Relaxed structures from a DFT study of NH2 adsorbed on Rh(211)

They can include metastable forms and reference structures, such as a clean host or a free molecule. Learned potentials proposed many of the starting structures, and made any amorphous part.

A slab (H2NRh72), relaxed in rev-vdW-DF2 with the first 36 atoms held:
75
Lattice="10.4379 0 0 -2.0876 10.227 0 0 0 25" pbc="T T F"
Rh 9.394 0.852 6
Rh 7.307 2.557 6
Rh 5.219 4.261 6
Rh 3.131 5.966 6
Rh 1.044 7.67 6
Rh -1.044 9.375 6
Rh 3.479 0 6.778
Rh 1.392 1.704 6.778
Rh -0.696 3.409 6.778
Rh 7.654 5.114 6.778
Rh 5.567 6.818 6.778
Rh 3.479 8.523 6.778
Rh 5.915 0.852 7.556
Rh 3.827 2.557 7.556
Rh 1.74 4.261 7.556
Rh -0.348 5.966 7.556
Rh 8.002 7.67 7.556
Rh 5.915 9.375 7.556
Rh 0 0 8.334
Rh 8.35 1.704 8.334
Rh 6.263 3.409 8.334
Rh 4.175 5.114 8.334
Rh 2.088 6.818 8.334
Rh 0 8.523 8.334
Rh 2.436 0.852 9.112
Rh 0.348 2.557 9.112
Rh 8.698 4.261 9.112
Rh 6.611 5.966 9.112
Rh 4.523 7.67 9.112
Rh 2.436 9.375 9.112
Rh 6.959 0 9.89
Rh 4.871 1.704 9.89
Rh 2.783 3.409 9.89
Rh 0.696 5.114 9.89
Rh -1.392 6.818 9.89
Rh 6.959 8.523 9.89
Rh 9.385 0.841 10.654
Rh 7.292 2.545 10.656
Rh 5.207 4.246 10.656
Rh 3.119 5.951 10.657
Rh 1.031 7.655 10.656
Rh -1.052 9.358 10.656
Rh 1.376 1.679 11.399
Rh 9.721 3.388 11.399
Rh 7.633 5.095 11.398
Rh 5.548 6.795 11.397
Rh 3.46 8.499 11.397
Rh 1.378 10.202 11.398
Rh 5.928 0.842 12.196
Rh 3.835 2.548 12.181
Rh 1.738 4.259 12.179
Rh -0.358 5.972 12.181
Rh 7.99 7.681 12.196
Rh 5.915 9.375 12.174
Rh 0.002 -0.001 13.03
Rh 8.349 1.707 13.03
Rh 6.264 3.41 13.04
Rh 4.173 5.109 13.044
Rh 2.084 6.815 13.044
Rh 0.001 8.524 13.04
Rh 2.431 0.845 13.696
Rh 0.345 2.553 13.696
Rh 8.692 4.255 13.696
Rh 6.6 5.957 13.695
Rh 4.496 7.637 13.685
Rh 2.429 9.362 13.695
Rh 4.844 1.656 14.416
Rh 2.752 3.362 14.415
Rh 0.656 5.074 14.414
Rh 9.004 6.782 14.416
Rh 6.932 8.495 14.468
Rh 4.849 10.195 14.468
N 6.077 9.573 15.991
H 8.757 0.073 16.402
H 5.63 9.027 16.732

A slab (H2NRh72), relaxed in rev-vdW-DF2 with the first 36 atoms held:
75
Lattice="10.4379 0 0 -2.0876 10.227 0 0 0 25" pbc="T T F"
Rh 9.394 0.852 6
Rh 7.307 2.557 6
Rh 5.219 4.261 6
Rh 3.131 5.966 6
Rh 1.044 7.67 6
Rh -1.044 9.375 6
Rh 3.479 0 6.778
Rh 1.392 1.704 6.778
Rh -0.696 3.409 6.778
Rh 7.654 5.114 6.778
Rh 5.567 6.818 6.778
Rh 3.479 8.523 6.778
Rh 5.915 0.852 7.556
Rh 3.827 2.557 7.556
Rh 1.74 4.261 7.556
Rh -0.348 5.966 7.556
Rh 8.002 7.67 7.556
Rh 5.915 9.375 7.556
Rh 0 0 8.334
Rh 8.35 1.704 8.334
Rh 6.263 3.409 8.334
Rh 4.175 5.114 8.334
Rh 2.088 6.818 8.334
Rh 0 8.523 8.334
Rh 2.436 0.852 9.112
Rh 0.348 2.557 9.112
Rh 8.698 4.261 9.112
Rh 6.611 5.966 9.112
Rh 4.523 7.67 9.112
Rh 2.436 9.375 9.112
Rh 6.959 0 9.89
Rh 4.871 1.704 9.89
Rh 2.783 3.409 9.89
Rh 0.696 5.114 9.89
Rh -1.392 6.818 9.89
Rh 6.959 8.523 9.89
Rh 5.209 4.252 10.646
Rh -1.051 9.364 10.646
Rh 9.374 0.838 10.669
Rh 7.296 2.534 10.67
Rh 3.117 5.951 10.656
Rh 1.032 7.654 10.656
Rh 1.371 1.681 11.391
Rh 9.711 3.371 11.412
Rh 7.636 5.088 11.391
Rh 5.548 6.797 11.397
Rh 3.457 8.495 11.4
Rh 1.375 10.205 11.397
Rh 5.906 0.85 12.175
Rh 3.829 2.559 12.171
Rh 1.737 4.262 12.174
Rh -0.347 5.963 12.174
Rh 8.005 7.672 12.171
Rh 5.915 9.365 12.175
Rh 6.258 3.419 13.026
Rh 4.177 5.101 13.029
Rh 2.091 6.822 13.035
Rh -0.012 8.522 13.03
Rh -2.077 10.225 13.026
Rh 8.377 1.737 13.176
Rh 2.428 0.836 13.693
Rh 0.384 2.566 13.7
Rh 8.7 4.298 13.7
Rh 6.597 5.955 13.693
Rh 4.517 7.654 13.701
Rh 2.421 9.366 13.701
Rh 4.81 1.664 14.406
Rh 2.762 3.37 14.414
Rh 0.675 5.088 14.417
Rh 9.012 6.789 14.414
Rh 6.932 8.455 14.406
Rh 4.807 10.148 14.435
N 8.098 1.395 15.182
H 8.945 1.102 15.681
H 7.644 2.165 15.683
